Relaxed crystal structures

NH3BH3 (Cmc21), relaxed in r2SCAN+D4:
{"group": "Cmc2_1", "cell": {"a": 5.971, "b": 6.623, "c": 6.091}, "sites": [["N", "4a", 0, 0.2196, 0], ["H", "4a", 0, 0.2392, 0.3761], ["H", "4a", 0, 0.3098, 0.8642], ["H", "8b", 0.1378, 0.1296, 0.988], ["H", "8b", 0.1673, 0.4567, 0.2153], ["B", "4a", 0, 0.3512, 0.2178]]}

LiBH4 (Ama2), relaxed in r2SCAN+D4:
{"group": "Ama2", "cell": {"a": 6.246, "b": 5.63, "c": 5.585}, "sites": [["Li", "4a", 0, 0, 0], ["B", "4b", 0.25, 0.2356, 0.2435], ["H", "4b", 0.25, 0.2841, 0.455], ["H", "4b", 0.25, 0.0197, 0.242], ["H", "8c", 0.4085, 0.3166, 0.1459]]}

LiBH4 (P42/nmc), relaxed in r2SCAN+D4:
{"group": "P4_2/nmc", "origin": 1, "cell": {"a": 4.255, "c": 4.947}, "sites": [["Li", "2a", 0, 0, 0], ["B", "2b", 0, 0, 0.5], ["H", "8g", 0, 0.2361, 0.3617]]}

ZrH3(BH4) (P-43m), relaxed in r2SCAN+D4:
{"group": "P-43m", "cell": {"a": 4.031}, "sites": [["Zr", "1a", 0, 0, 0], ["B", "1b", 0.5, 0.5, 0.5], ["H", "3d", 0.5, 0, 0], ["H", "4e", 0.3254, 0.3254, 0.3254]]}

ZrH3(BH4) (P63mc), relaxed in r2SCAN+D4:
{"group": "P6_3mc", "cell": {"a": 4.844, "c": 6.436}, "sites": [["Zr", "2a", 0, 0, 0], ["B", "2b", "1/3", "2/3", 0.0856], ["H", "2b", "1/3", "2/3", 0.2712], ["H", "6c", 0.4697, 0.5303, 1.0103], ["H", "6c", 0.8604, 0.1396, 0.2368]]}

LuH2(BH4) (Pban), relaxed in r2SCAN+D4:
{"group": "Pban", "origin": 2, "cell": {"a": 3.732, "b": 6.487, "c": 5.28}, "sites": [["Lu", "2a", 0.25, 0.25, 0], ["B", "2d", 0.25, 0.25, 0.5], ["H", "4i", 0.25, 0.5833, 0], ["H", "8m", 0.0569, 0.1396, 0.3723]]}

ScH2(BH4) (Pban), relaxed in r2SCAN+D4:
{"group": "Pban", "origin": 2, "cell": {"a": 3.583, "b": 6.236, "c": 5.077}, "sites": [["Sc", "2a", 0.25, 0.25, 0], ["B", "2d", 0.25, 0.25, 0.5], ["H", "4i", 0.25, 0.5834, 0], ["H", "8m", 0.05, 0.1361, 0.366]]}

TiH2(BH4) (Pban), relaxed in r2SCAN+D4:
{"group": "Pban", "origin": 2, "cell": {"a": 3.413, "b": 5.963, "c": 4.846}, "sites": [["Ti", "2a", 0.25, 0.25, 0], ["B", "2d", 0.25, 0.25, 0.5], ["H", "4i", 0.25, 0.5833, 0], ["H", "8m", 0.0414, 0.1325, 0.3568]]}

ScH2(BH4) (Pban), relaxed in r2SCAN:
{"group": "Pban", "origin": 2, "cell": {"a": 3.6, "b": 6.268, "c": 5.096}, "sites": [["Sc", "2a", 0.25, 0.25, 0], ["B", "2d", 0.25, 0.25, 0.5], ["H", "4i", 0.25, 0.5834, 0], ["H", "8m", 0.051, 0.1367, 0.3662]]}

LiBH4 (F-43m), relaxed in r2SCAN+D4:
{"group": "F-43m", "cell": {"a": 5.69}, "sites": [["B", "4a", 0, 0, 0], ["Li", "4b", 0.5, 0.5, 0.5], ["H", "16e", 0.1227, 0.1227, 0.1227]]}

AlH2(BH4) (Pban), relaxed in r2SCAN+D4:
{"group": "Pban", "origin": 2, "cell": {"a": 2.947, "b": 8.189, "c": 4.734}, "sites": [["Al", "2a", 0.25, 0.25, 0], ["B", "2d", 0.25, 0.25, 0.5], ["H", "4i", 0.25, 0.618, 0], ["H", "8m", 0.0213, 0.1579, 0.3622]]}

HfH2(BH4) (Pban), relaxed in r2SCAN+D4:
{"group": "Pban", "origin": 2, "cell": {"a": 3.512, "b": 6.155, "c": 5.047}, "sites": [["Hf", "2a", 0.25, 0.25, 0], ["B", "2d", 0.25, 0.25, 0.5], ["H", "4i", 0.25, 0.5827, 0], ["H", "8m", 0.0443, 0.1352, 0.364]]}

ScH2(BH4) (Ibam), relaxed in r2SCAN+D4:
{"group": "Ibam", "cell": {"a": 3.579, "b": 6.243, "c": 10.179}, "sites": [["Sc", "4c", 0, 0, 0], ["B", "4a", 0, 0, 0.25], ["H", "8j", 0.0041, 0.3333, 0], ["H", "16k", 0.2009, 0.114, 0.1839]]}
